Relaxed point defects in Ta2Hf7N9 (Fm-3m)

Each is one defect in a periodic cell, named by the atoms that it adds and removes. Nearby atoms may have rearranged, and its site needn't be the most stable one. Unless it was free, the lattice is the bulk crystal's, which may come from another functional.

One N vacancy (Hf21N26Ta6), relaxed in r2SCAN:
53
Lattice="6.7446 0 -6.7446 -6.7446 -6.7446 0 0 6.7446 -6.7446" pbc="T T T"
Ta 0 0 -11.421
Hf 2.2 2.2 -11.289
Hf 4.545 4.545 -11.289
N 4.471 2.274 -11.216
N 2.274 4.471 -11.216
N 0 0 -9.094
N 2.274 2.274 -9.018
N 4.471 4.471 -9.018
Hf 0 -2.203 -8.947
Hf -2.203 0 -8.947
Hf 2.203 0 -8.947
Hf 0 2.203 -8.947
Hf 4.545 2.2 -8.944
Hf 2.2 4.545 -8.944
Ta 0 -4.677 -6.745
N 0 -2.35 -6.745
Hf -2.203 -2.203 -6.745
Hf 2.203 -2.203 -6.745
Ta -4.677 0 -6.745
N -2.35 0 -6.745
Hf 0 0 -6.745
N 2.35 0 -6.745
Ta 4.677 0 -6.745
Hf -2.203 2.203 -6.745
Hf 2.203 2.203 -6.745
N 0 2.35 -6.745
N 4.475 2.27 -6.745
N 2.27 4.475 -6.745
Ta 0 4.677 -6.745
N -4.471 -4.471 -4.471
Hf -2.2 -4.545 -4.545
N 0 -4.475 -4.475
N -2.274 -2.274 -4.471
Hf -4.545 -2.2 -4.545
Hf 0 -2.203 -4.542
N -4.475 0 -4.475
Hf -2.203 0 -4.542
Hf 2.203 0 -4.542
N 4.475 0 -4.475
Hf 0 2.203 -4.542
N 0 4.475 -4.475
N 0 0 -4.395
N -2.274 -4.471 -2.274
N -4.471 -2.274 -2.274
N 0 -2.27 -2.27
N -2.27 0 -2.27
N 2.27 0 -2.27
N 0 2.27 -2.27
Hf -4.545 -4.545 -2.2
Hf -2.2 -2.2 -2.2
Ta 0 0 -2.068
N -4.475 -4.475 0
N -2.27 -2.27 0
